Relaxed structures from a DFT study of Ge on Al's site next to interstitial H in Al2O3 (R-3c)

They can include metastable forms, forms that only their symmetry keeps from distorting, and reference structures, such as a clean host or a free molecule. Many lattices were held, and may come from another functional. Learned potentials proposed many of the starting structures, and made any amorphous part.

A supercell with the defect (31 Al, 1 Ge, 1 H and 48 O atoms, charge -1, net moment 1 μB), relaxed in r2SCAN:
81
Lattice="4.7596 8.2438 0 9.5191 0 0 4.7596 -2.7479 -8.6642" pbc="T T T"
Al 11.899 4.122 -8.569
Al 9.518 -0.002 -8.419
Al 14.277 0.003 -8.418
Al 16.661 4.123 -8.418
O 10.444 -1.375 -7.572
O 5.682 -1.345 -7.558
O 7.866 -0.101 -7.581
O 12.624 -0.112 -7.571
O 10.223 1.474 -7.558
O 15.016 1.485 -7.581
O 8.054 2.742 -7.581
O 12.827 2.754 -7.588
O 10.248 4.003 -7.588
O 15.031 3.996 -7.557
O 12.619 5.613 -7.588
O 17.387 5.613 -7.571
Al 11.897 1.39 -6.766
Al 9.533 5.491 -6.766
Al 14.267 5.488 -6.767
Al 7.139 1.375 -6.733
Al 7.137 -1.378 -6.277
Al 9.525 2.749 -6.278
Al 14.276 2.754 -6.277
Al 11.9 -1.373 -6.205
O 4.108 -1.48 -5.447
O 8.778 -1.489 -5.445
O 6.424 0.114 -5.417
O 11.127 0.175 -5.447
O 8.59 1.386 -5.416
O 13.361 1.388 -5.444
O 6.406 2.623 -5.416
O 11.172 2.655 -5.421
O 8.8 4.225 -5.445
O 13.532 4.226 -5.42
O 15.704 5.427 -5.448
O 10.994 5.486 -5.42
Al 4.789 0.037 -4.574
Al 9.473 0.008 -4.574
Al 7.156 4.08 -4.574
Al 11.899 4.123 -4.576
H 11.897 -1.375 -4.364
Al 7.139 1.375 -4.085
Al 11.893 1.436 -4.125
Al 9.575 5.472 -4.125
Al 14.229 5.461 -4.126
O 12.642 2.89 -3.259
O 10.458 4.095 -3.259
O 12.596 5.385 -3.259
O 8.012 0.025 -3.24
O 3.424 0.231 -3.241
O 10.255 1.249 -3.249
O 5.532 1.293 -3.24
O 7.872 2.808 -3.24
O 5.691 4.136 -3.25
O 8.006 5.164 -3.241
O 10.231 6.985 -3.249
O 14.746 6.976 -3.242
Ge 7.139 6.871 -2.885
Al 9.516 2.736 -2.4
Al 4.772 2.752 -2.401
Al 11.89 6.88 -2.401
Al 4.755 0.008 -1.887
Al 9.516 -0.007 -1.887
Al 7.149 4.123 -1.887
Al 11.899 4.123 -1.93
O 6.418 -0.107 -1.068
O 4.04 1.509 -1.061
O 8.784 1.489 -1.068
O 6.22 2.741 -1.069
O 10.981 2.754 -1.085
O 4.026 4.01 -1.086
O 8.807 3.991 -1.061
O 11.174 5.602 -1.086
O 13.334 6.867 -1.06
O 1.573 -0.044 -0.991
O 6.392 5.505 -0.99
O 8.697 6.906 -0.989
Al 2.374 1.381 -0.233
Al 7.14 1.375 -0.217
Al 4.757 5.489 -0.233
Al 9.528 5.499 -0.233

A supercell with the defect (31 Al, 1 Ge, 1 H and 48 O atoms, charge -1, net moment 1 μB), relaxed in HSE06:
81
Lattice="4.7596 8.2438 0 9.5191 0 0 4.7596 -2.7479 -8.6642" pbc="T T T"
Al 11.899 4.122 -8.569
Al 9.517 -0.002 -8.418
Al 14.278 0.004 -8.417
Al 16.662 4.122 -8.418
O 10.444 -1.375 -7.572
O 5.681 -1.345 -7.558
O 7.865 -0.102 -7.581
O 12.624 -0.112 -7.572
O 10.223 1.474 -7.558
O 15.016 1.485 -7.581
O 8.054 2.742 -7.581
O 12.828 2.753 -7.588
O 10.248 4.002 -7.587
O 15.031 3.997 -7.557
O 12.619 5.614 -7.587
O 17.387 5.614 -7.572
Al 11.897 1.39 -6.768
Al 9.532 5.491 -6.768
Al 14.266 5.488 -6.768
Al 7.139 1.375 -6.734
Al 7.136 -1.378 -6.276
Al 9.525 2.749 -6.276
Al 14.276 2.754 -6.276
Al 11.899 -1.373 -6.208
O 4.106 -1.481 -5.446
O 8.777 -1.489 -5.444
O 6.424 0.114 -5.416
O 11.129 0.174 -5.447
O 8.59 1.385 -5.416
O 13.361 1.388 -5.444
O 6.407 2.624 -5.416
O 11.173 2.655 -5.42
O 8.8 4.225 -5.445
O 13.533 4.227 -5.42
O 15.704 5.43 -5.448
O 10.993 5.486 -5.419
Al 4.788 0.037 -4.574
Al 9.474 0.008 -4.574
Al 7.156 4.081 -4.575
Al 11.899 4.123 -4.577
H 11.898 -1.375 -4.361
Al 7.139 1.375 -4.082
Al 11.893 1.435 -4.125
Al 9.575 5.471 -4.124
Al 14.229 5.462 -4.125
O 12.642 2.89 -3.259
O 10.458 4.095 -3.259
O 12.595 5.384 -3.258
O 8.013 0.025 -3.24
O 3.423 0.228 -3.24
O 10.255 1.249 -3.249
O 5.532 1.293 -3.239
O 7.872 2.809 -3.239
O 5.691 4.136 -3.25
O 8.004 5.166 -3.24
O 10.231 6.985 -3.249
O 14.749 6.977 -3.241
Ge 7.14 6.871 -2.884
Al 9.516 2.737 -2.402
Al 4.771 2.752 -2.403
Al 11.89 6.88 -2.403
Al 4.756 0.008 -1.884
Al 9.515 -0.007 -1.885
Al 7.149 4.122 -1.885
Al 11.899 4.123 -1.929
O 6.419 -0.107 -1.069
O 4.04 1.509 -1.061
O 8.784 1.49 -1.069
O 6.219 2.741 -1.069
O 10.981 2.754 -1.086
O 4.026 4.009 -1.086
O 8.807 3.991 -1.06
O 11.174 5.603 -1.087
O 13.333 6.867 -1.06
O 1.574 -0.045 -0.992
O 6.392 5.507 -0.992
O 8.696 6.905 -0.99
Al 2.373 1.38 -0.234
Al 7.14 1.375 -0.219
Al 4.758 5.488 -0.234
Al 9.528 5.5 -0.234

A supercell with the defect (31 Al, 1 Ge, 1 H and 48 O atoms, charge -1, net moment 1 μB), relaxed in PBEsol:
81
Lattice="4.7596 8.2438 0 9.5191 0 0 4.7596 -2.7479 -8.6642" pbc="T T T"
Al 11.9 4.122 -8.558
Al 9.519 -0.001 -8.417
Al 14.277 0.002 -8.416
Al 16.66 4.123 -8.417
O 10.445 -1.374 -7.57
O 5.683 -1.348 -7.562
O 7.865 -0.103 -7.581
O 12.624 -0.114 -7.569
O 10.224 1.477 -7.562
O 15.015 1.486 -7.582
O 8.056 2.742 -7.582
O 12.827 2.756 -7.591
O 10.251 4.002 -7.591
O 15.028 3.996 -7.561
O 12.616 5.612 -7.591
O 17.385 5.614 -7.569
Al 11.898 1.39 -6.768
Al 9.533 5.49 -6.768
Al 14.265 5.489 -6.769
Al 7.139 1.375 -6.736
Al 7.136 -1.377 -6.275
Al 9.525 2.748 -6.275
Al 14.277 2.754 -6.275
Al 11.899 -1.373 -6.2
O 4.108 -1.48 -5.445
O 8.779 -1.492 -5.447
O 6.423 0.115 -5.418
O 11.127 0.175 -5.446
O 8.589 1.385 -5.417
O 13.358 1.388 -5.446
O 6.408 2.623 -5.417
O 11.173 2.654 -5.423
O 8.801 4.227 -5.447
O 13.533 4.227 -5.423
O 15.704 5.427 -5.447
O 10.992 5.486 -5.423
Al 4.784 0.038 -4.573
Al 9.474 0.004 -4.573
Al 7.159 4.083 -4.574
Al 11.899 4.123 -4.578
H 11.897 -1.376 -4.349
Al 7.139 1.375 -4.087
Al 11.891 1.432 -4.122
Al 9.573 5.475 -4.121
Al 14.234 5.462 -4.122
O 12.642 2.892 -3.26
O 10.459 4.094 -3.261
O 12.594 5.383 -3.26
O 8.011 0.027 -3.239
O 3.429 0.243 -3.234
O 10.252 1.247 -3.248
O 5.535 1.293 -3.238
O 7.871 2.806 -3.238
O 5.693 4.135 -3.25
O 8.014 5.154 -3.233
O 10.231 6.989 -3.249
O 14.733 6.975 -3.235
Ge 7.139 6.871 -2.841
Al 9.516 2.737 -2.404
Al 4.771 2.752 -2.405
Al 11.891 6.879 -2.405
Al 4.759 0.013 -1.889
Al 9.51 -0.006 -1.889
Al 7.151 4.117 -1.889
Al 11.899 4.123 -1.931
O 6.418 -0.108 -1.068
O 4.042 1.511 -1.059
O 8.785 1.49 -1.067
O 6.219 2.741 -1.067
O 10.981 2.753 -1.087
O 4.027 4.01 -1.088
O 8.808 3.988 -1.059
O 11.173 5.604 -1.088
O 13.331 6.868 -1.059
O 1.578 -0.052 -1.001
O 6.396 5.513 -1.002
O 8.688 6.906 -1
Al 2.376 1.381 -0.238
Al 7.14 1.375 -0.217
Al 4.757 5.49 -0.238
Al 9.527 5.497 -0.238

A supercell with the defect (31 Al, 1 Ge, 1 H and 48 O atoms, charge -1, net moment 1 μB), relaxed in RPBE:
81
Lattice="4.7596 8.2438 0 9.5191 0 0 4.7596 -2.7479 -8.6642" pbc="T T T"
Al 11.9 4.122 -8.562
Al 9.519 -0.002 -8.417
Al 14.277 0.002 -8.416
Al 16.661 4.123 -8.417
O 10.441 -1.374 -7.568
O 5.68 -1.348 -7.562
O 7.867 -0.099 -7.582
O 12.627 -0.111 -7.567
O 10.226 1.474 -7.562
O 15.017 1.483 -7.582
O 8.052 2.742 -7.582
O 12.822 2.757 -7.591
O 10.254 4.005 -7.591
O 15.03 3.999 -7.561
O 12.618 5.607 -7.591
O 17.387 5.611 -7.568
Al 11.898 1.39 -6.769
Al 9.532 5.49 -6.769
Al 14.265 5.489 -6.77
Al 7.139 1.375 -6.736
Al 7.136 -1.377 -6.276
Al 9.525 2.749 -6.276
Al 14.277 2.754 -6.276
Al 11.899 -1.373 -6.192
O 4.109 -1.476 -5.446
O 8.777 -1.488 -5.447
O 6.422 0.111 -5.417
O 11.123 0.174 -5.447
O 8.594 1.385 -5.417
O 13.362 1.388 -5.446
O 6.405 2.627 -5.417
O 11.17 2.658 -5.424
O 8.799 4.224 -5.447
O 13.531 4.223 -5.424
O 15.707 5.424 -5.448
O 10.997 5.486 -5.423
Al 4.785 0.039 -4.573
Al 9.474 0.004 -4.573
Al 7.16 4.083 -4.574
Al 11.899 4.123 -4.578
H 11.897 -1.375 -4.348
Al 7.139 1.375 -4.087
Al 11.889 1.433 -4.123
Al 9.575 5.476 -4.123
Al 14.233 5.46 -4.124
O 12.644 2.889 -3.261
O 10.456 4.093 -3.261
O 12.595 5.387 -3.26
O 8.008 0.027 -3.239
O 3.425 0.245 -3.233
O 10.254 1.25 -3.248
O 5.537 1.297 -3.238
O 7.873 2.803 -3.238
O 5.69 4.135 -3.249
O 8.017 5.156 -3.233
O 10.232 6.985 -3.248
O 14.734 6.97 -3.234
Ge 7.14 6.871 -2.846
Al 9.517 2.737 -2.404
Al 4.771 2.752 -2.404
Al 11.89 6.879 -2.404
Al 4.759 0.012 -1.888
Al 9.51 -0.006 -1.888
Al 7.151 4.117 -1.888
Al 11.899 4.123 -1.931
O 6.416 -0.104 -1.067
O 4.04 1.507 -1.058
O 8.782 1.486 -1.067
O 6.223 2.741 -1.067
O 10.985 2.753 -1.087
O 4.025 4.013 -1.088
O 8.806 3.991 -1.058
O 11.171 5.6 -1.088
O 13.335 6.868 -1.058
O 1.577 -0.049 -1.003
O 6.394 5.511 -1.003
O 8.691 6.904 -1.002
Al 2.376 1.381 -0.238
Al 7.14 1.375 -0.214
Al 4.757 5.49 -0.239
Al 9.527 5.497 -0.238
